Relaxed surfaces of SrSnTe2 (R-3m)

Miller indices refer to the conventional cell with roughly a = 4.6 Å, c = 22.7 Å. A slab's termination, or an adsorbate's site, needn't be the most stable one. Unless it was free, the lattice is the bulk crystal's, which may come from another functional.

A (10-14) slab (5 Sn, 5 Sr and 10 Te atoms), relaxed in r2SCAN+rVV10:
20
Lattice="4.6033 0 0 0 9.2728 0 0 0 28.5658" pbc="T T F"
Te 0 4.803 7.695
Te 0 0.081 7.829
Sr 2.302 2.434 7.82
Sn 2.302 7.014 7.93
Sn 0 0.144 10.869
Te 2.302 7.084 10.901
Sr 0 4.697 10.981
Te 2.302 2.304 11.071
Te 0 0.092 14.283
Sn 2.302 2.351 14.283
Te 0 4.61 14.283
Sr 2.302 6.988 14.283
Te 2.302 2.398 17.495
Sr 0 0.005 17.584
Sn 0 4.559 17.697
Te 2.302 6.891 17.665
Sn 2.302 6.961 20.636
Sr 2.302 2.269 20.746
Te 0 4.621 20.737
Te 0 9.173 20.871

A (10-17) slab (12 Sn, 12 Sr and 24 Te atoms), relaxed in r2SCAN+rVV10:
48
Lattice="9.2067 0 0 -2.3017 12.0108 0 0 0 30.5316" pbc="T T F"
Sn -0.01 6.811 7.988
Te 2.226 4.995 8.27
Te 6.99 4.957 8.269
Sr 0.024 2.751 9.036
Sr 4.591 2.842 9.007
Te 2.357 0.534 9.671
Te 6.87 0.526 9.706
Sn 2.389 10.447 10.403
Sn 6.755 10.36 10.398
Te -0.013 8.096 10.744
Te 4.61 8.218 10.832
Sr 2.332 5.885 11.427
Sr 6.873 5.874 11.423
Te -0.003 3.569 12.201
Te 4.608 3.558 12.174
Sn 2.306 1.421 12.569
Sn 6.909 1.478 12.68
Te 2.288 11.178 13.295
Te 6.919 11.165 13.255
Sr 0.002 8.852 13.987
Sr 4.603 8.883 14.01
Te 2.3 6.615 14.665
Te 6.907 6.62 14.678
Sn 0.027 4.461 15.251
Sn 4.577 4.463 15.28
Te 2.303 2.309 15.867
Te 6.903 2.304 15.854
Sr 0 0.04 16.522
Sr 4.601 0.072 16.544
Te 0.013 9.757 17.236
Te 4.589 9.769 17.277
Sn 6.901 7.445 17.852
Sn 2.298 7.502 17.962
Te 4.606 5.355 18.331
Te -0.005 5.365 18.358
Sr 2.271 3.038 19.105
Sr 6.937 3.049 19.109
Te -0.007 0.705 19.7
Te 4.616 0.827 19.788
Sn -0.088 10.487 20.128
Sn 4.753 10.574 20.134
Te 6.94 8.397 20.826
Te 2.247 8.389 20.861
Sr 0.012 6.081 21.525
Sr 4.579 6.173 21.496
Te 2.377 3.929 22.262
Te 6.82 3.966 22.263
Sn 4.614 2.112 22.544

A (0001) slab (4 Sn, 4 Sr and 8 Te atoms), relaxed in r2SCAN+rVV10:
16
Lattice="4.6033 0 0 0 7.9732 0 0 0 30.5962" pbc="T T F"
Sn 0 0.206 8.136
Te 2.302 6.71 9.459
Te 0 2.634 9.562
Sr 2.302 1.35 11.504
Sr 0 5.294 11.489
Te 2.302 4.028 13.474
Te 0 7.931 13.491
Sn 0 2.665 15.342
Sn 2.302 6.637 15.254
Te 2.302 1.372 17.105
Te 0 5.274 17.122
Sr 2.302 4.008 19.107
Sr 0 7.952 19.092
Te 2.302 6.668 21.034
Te 0 2.592 21.137
Sn 2.302 1.123 22.46

A (10-11) slab (8 Sn, 8 Sr and 16 Te atoms), relaxed in r2SCAN+rVV10:
32
Lattice="8.0495 0 0 2.6326 8.8223 0 0 0 31.108" pbc="T T F"
Sn 5.711 5.54 8.057
Te 6.645 2.88 8.724
Te 7.991 7.179 8.754
Sr 8.03 0.059 9.655
Sr 9.334 4.386 9.759
Te 4.086 6.02 10.531
Te 2.74 1.563 10.586
Sn 5.359 3.107 11.557
Sn 6.732 7.711 11.555
Te 6.626 0.427 12.556
Te 7.934 4.845 12.652
Sr 1.36 2.004 13.575
Sr 2.657 6.409 13.607
Te 4.07 3.597 14.582
Te 5.375 7.996 14.583
Sn 6.686 5.206 15.487
Sn 5.313 0.822 15.621
Te 7.928 2.43 16.526
Te 9.256 6.853 16.525
Sr 2.589 4.024 17.533
Sr 3.924 8.441 17.501
Te 4.064 1.182 18.456
Te 5.372 5.601 18.552
Sn 6.639 2.92 19.551
Sn 7.899 7.139 19.553
Te 9.259 4.465 20.522
Te 7.912 0.007 20.577
Sr 2.664 1.641 21.349
Sr 3.968 5.969 21.453
Te 5.353 3.148 22.384
Te 6.64 7.671 22.354
Sn 6.288 0.487 23.051
